Relaxed structures: I41/amd HfSiO4(101) on P21/m HfS3(001)

2 cells of HfSiO4(101) on 3 of HfS3(001), with [010] along [1-10]; the film is strained by −0.6% and −4.9% in the plane and +2.0% along its normal. The learned potential PET-MAD placed the film on the substrate, for up to three pairs of terminations. DFT then relaxed up to 6 Å on each side of the interface, with the rest of the substrate held and the rest of the film rigid, and the same atoms of each slab alone.

The interface (38 Hf, 80 O, 54 S and 20 Si atoms), relaxed in r2SCAN+rVV10:
192
Lattice="3.5909 5.0957 0 -7.1818 5.0957 0 0 0 61.44" pbc="T T F"
S -2.698 1.917 6.986
S 0.893 1.917 6.986
S -6.282 4.937 6.976
S -2.692 4.937 6.976
S 0.899 4.937 6.976
S -2.698 7.012 6.986
Hf -0.899 0.877 8.535
Hf -4.49 5.973 8.535
Hf -0.899 5.973 8.535
S -4.49 3.425 9.436
S -0.899 3.425 9.436
S -4.49 8.521 9.436
S -6.285 5.97 10.383
S -2.694 5.97 10.383
S 0.897 5.97 10.383
Hf -2.693 3.424 11.281
Hf 0.898 3.423 11.281
Hf -2.693 8.519 11.281
S -0.898 2.38 12.826
S -4.489 4.452 12.841
S -0.898 4.452 12.841
S 2.693 4.452 12.841
S -4.489 7.475 12.826
S -0.898 7.475 12.826
S -2.693 3.098 15.899
S 0.898 3.098 15.899
S -6.284 6.12 15.884
S -2.693 6.12 15.884
S 0.898 6.12 15.884
S -2.693 8.193 15.899
Hf -0.898 2.054 17.445
Hf -4.489 7.149 17.445
Hf -0.898 7.149 17.445
S -4.489 4.603 18.346
S -0.898 4.603 18.346
S 2.693 4.603 18.346
S -2.693 2.053 19.298
S 0.898 2.053 19.298
S -2.693 7.149 19.298
Hf -6.284 4.602 20.199
Hf -2.693 4.602 20.199
Hf 0.898 4.602 20.199
S -4.489 3.558 21.745
S -0.898 3.558 21.745
S -4.489 8.654 21.745
S -4.489 5.631 21.76
S -0.898 5.631 21.76
S 2.693 5.631 21.76
S -2.693 2.203 24.802
S 0.898 2.203 24.802
S -2.693 4.276 24.818
S 0.898 4.276 24.818
S -2.693 7.299 24.802
S -2.693 9.372 24.818
Hf -4.489 3.232 26.363
Hf -0.898 3.232 26.363
Hf -4.489 8.328 26.363
S -0.893 5.781 27.245
S -0.892 0.688 27.281
S -4.499 5.787 27.267
S -2.696 3.223 28.216
S 0.895 3.222 28.223
S -2.688 8.326 28.217
Hf -6.277 5.776 29.138
Hf -2.676 5.766 29.108
Hf 0.874 5.78 29.123
S -4.485 4.7 30.612
S -0.891 4.677 30.559
S 2.67 4.677 30.588
S -0.92 6.748 30.746
S -4.438 6.778 30.737
S -0.913 1.652 30.813
O -2.886 8.803 33.242
O -1.089 3.688 33.323
O 0.465 5.563 33.345
O -4.893 5.542 33.492
Hf -3.644 7.026 33.542
Hf -1.831 1.908 33.556
O -3.578 3.016 33.876
O 1.801 3.039 33.879
Si -6.178 4.947 34.216
Si -0.773 4.992 34.19
O -2.069 5.997 34.24
O -0.286 0.863 34.29
Si -3.437 3.024 35.442
Si 1.942 3.021 35.446
O -2.075 2.119 35.608
O -3.857 7.24 35.597
O -0.639 4.839 35.841
O -6.054 4.781 35.865
O -3.355 4.411 36.245
O 0.757 2.432 36.348
O 2.016 4.402 36.258
O -1.035 7.541 36.349
Hf -0.622 1.018 36.639
Hf -2.413 6.127 36.634
Hf -5.046 4.157 37.666
Hf 0.337 4.158 37.663
O -4.173 5.933 38.044
O -1.012 2.721 38.054
O 1.216 5.927 38.056
O -2.803 7.814 38.061
O -6.829 5.408 38.306
O -1.444 5.408 38.303
O -3.589 3.166 38.823
O 1.798 3.166 38.823
Si -2.302 2.216 38.879
Si -4.097 7.312 38.879
Si -6.68 5.329 39.913
Si -1.294 5.328 39.913
O -5.399 4.371 39.972
O -0.012 4.371 39.972
O -2.14 2.1 40.48
O -3.935 7.196 40.48
O 0.576 1.608 40.75
O -2.537 4.792 40.781
O 2.849 4.792 40.781
O -1.219 6.704 40.75
Hf -3.934 3.38 41.103
Hf 1.452 3.38 41.103
Hf -1.116 1.374 42.187
Hf -2.912 6.47 42.187
O -0.237 3.144 42.546
O -4.315 5.063 42.504
O 1.071 5.063 42.504
O -2.032 8.24 42.546
O -2.907 2.662 42.811
O -4.702 7.757 42.811
O -6.839 5.473 43.321
O -1.453 5.473 43.321
Si -5.552 4.522 43.377
Si -0.166 4.522 43.377
Si -2.749 2.539 44.411
Si -4.545 7.635 44.411
O -1.468 1.582 44.47
O -3.263 6.678 44.47
O -5.391 4.407 44.978
O -0.004 4.407 44.978
O -2.674 3.914 45.248
O 2.712 3.914 45.248
O 1.394 2.003 45.279
O -0.402 7.098 45.279
Hf -0.003 0.591 45.601
Hf -1.798 5.687 45.601
Hf -4.367 3.681 46.685
Hf 1.02 3.681 46.685
O -0.384 2.274 47.002
O -3.487 5.451 47.044
O 1.899 5.451 47.044
O -2.179 7.369 47.002
O -6.157 4.968 47.309
O -0.771 4.968 47.309
O -2.908 2.683 47.818
O -4.704 7.779 47.818
Si -1.621 1.733 47.875
Si -3.417 6.829 47.875
Si -6 4.846 48.909
Si -0.613 4.846 48.909
O -4.718 3.888 48.967
O 0.668 3.888 48.967
O -1.459 1.617 49.476
O -3.255 6.713 49.476
O -1.896 4.329 49.735
O -5.924 6.222 49.737
O -0.538 6.222 49.737
O -3.691 9.425 49.735
Hf -3.246 2.891 50.13
Hf -5.041 7.987 50.13
Hf -0.505 0.941 51.16
Hf -2.3 6.036 51.16
O 0.419 2.673 51.477
O -3.636 4.592 51.459
O 1.75 4.592 51.459
O -1.376 7.769 51.477
O -2.287 2.213 51.963
O -4.082 7.309 51.963
O -6.193 4.961 52.172
O -0.807 4.961 52.172
Si -4.851 4.021 52.329
Si 0.536 4.021 52.329
O -0.789 1.128 53.518
O -2.584 6.224 53.518
Si -2.124 2.085 53.635
Si -3.919 7.181 53.635
O -4.735 3.952 53.888
O 0.652 3.952 53.888
Hf -6.427 5.134 54.197
Hf -1.041 5.134 54.197
O -1.872 3.407 54.497
O -5.093 6.511 54.489
O 0.293 6.511 54.489
O -3.667 8.502 54.497

The strained slab of I41/amd HfSiO4(101) alone (20 Hf, 80 O and 20 Si atoms), relaxed in r2SCAN+rVV10:
120
Lattice="3.5909 5.0957 0 -7.1818 5.0957 0 0 0 34.56" pbc="T T F"
O -1.042 3.629 6.658
O -5 5.624 6.667
O 0.386 5.624 6.667
O -2.837 8.725 6.659
Hf -1.86 1.896 6.974
Hf -3.656 6.992 6.974
O -3.555 3.08 7.299
O 1.831 3.081 7.299
Si -6.166 4.947 7.534
Si -0.78 4.947 7.534
O -0.321 0.807 7.664
O -2.116 5.903 7.664
Si -3.434 3.008 8.858
Si 1.953 3.008 8.858
O -2.091 2.066 9.002
O -3.886 7.162 9.002
O -5.983 4.808 9.198
O -0.596 4.808 9.198
O 0.744 2.429 9.728
O -3.309 4.354 9.712
O 2.078 4.354 9.712
O -1.051 7.525 9.728
Hf -0.606 0.999 10.024
Hf -2.401 6.095 10.024
Hf -5.043 4.142 11.051
Hf 0.344 4.142 11.051
O -1.009 2.704 11.441
O -4.162 5.908 11.446
O 1.225 5.908 11.446
O -2.804 7.8 11.441
O -6.813 5.395 11.692
O -1.427 5.395 11.692
O -3.584 3.147 12.212
O 1.803 3.147 12.212
Si -2.296 2.197 12.268
Si -4.092 7.292 12.268
Si -6.675 5.309 13.303
Si -1.289 5.309 13.303
O -5.394 4.352 13.361
O -0.007 4.352 13.361
O -2.135 2.081 13.87
O -3.93 7.176 13.87
O 0.581 1.588 14.139
O -1.214 6.684 14.139
O -2.532 4.772 14.17
O 2.854 4.772 14.17
Hf -3.929 3.361 14.493
Hf 1.457 3.361 14.493
Hf -1.111 1.355 15.576
Hf -2.906 6.45 15.576
O -0.231 3.125 15.935
O -4.31 5.043 15.893
O 1.076 5.043 15.893
O -2.027 8.22 15.935
O -2.901 2.642 16.2
O -4.697 7.738 16.2
O -6.834 5.453 16.71
O -1.448 5.453 16.71
Si -5.547 4.503 16.766
Si -0.161 4.503 16.766
Si -2.744 2.52 17.8
Si -4.539 7.615 17.8
O -1.463 1.562 17.859
O -3.258 6.658 17.859
O -5.385 4.387 18.367
O 0.001 4.387 18.367
O -2.669 3.895 18.637
O 2.717 3.895 18.637
O -5.783 7.079 18.668
O -0.396 7.079 18.668
Hf 0.002 0.572 18.991
Hf -1.793 5.667 18.991
Hf -4.362 3.661 20.074
Hf 1.025 3.661 20.074
O -0.379 2.254 20.391
O -3.482 5.431 20.433
O 1.904 5.431 20.433
O -2.174 7.35 20.391
O -6.152 4.949 20.698
O -0.766 4.949 20.698
O -2.903 2.664 21.207
O -4.699 7.76 21.207
Si -1.616 1.714 21.264
Si -3.411 6.809 21.264
Si -5.995 4.826 22.298
Si -0.608 4.826 22.298
O -4.713 3.869 22.357
O 0.673 3.869 22.357
O -1.454 1.598 22.865
O -3.25 6.693 22.865
O -1.891 4.309 23.124
O -5.919 6.202 23.127
O -0.533 6.202 23.127
O -3.686 9.405 23.124
Hf -3.241 2.872 23.519
Hf -5.036 7.967 23.519
Hf -0.5 0.921 24.549
Hf -2.295 6.017 24.549
O -3.631 4.572 24.848
O 1.755 4.572 24.848
O 0.424 2.653 24.866
O -1.371 7.749 24.866
O -2.282 2.194 25.352
O -4.077 7.289 25.352
O -6.188 4.942 25.561
O -0.802 4.942 25.561
Si -4.845 4.001 25.718
Si 0.541 4.001 25.718
O -0.784 1.109 26.907
O -2.579 6.204 26.907
Si -2.119 2.066 27.024
Si -3.914 7.161 27.024
O -4.729 3.933 27.277
O 0.657 3.933 27.277
Hf -6.422 5.114 27.586
Hf -1.036 5.114 27.586
O -1.867 3.387 27.886
O -5.088 6.492 27.878
O 0.299 6.492 27.878
O -3.662 8.483 27.886
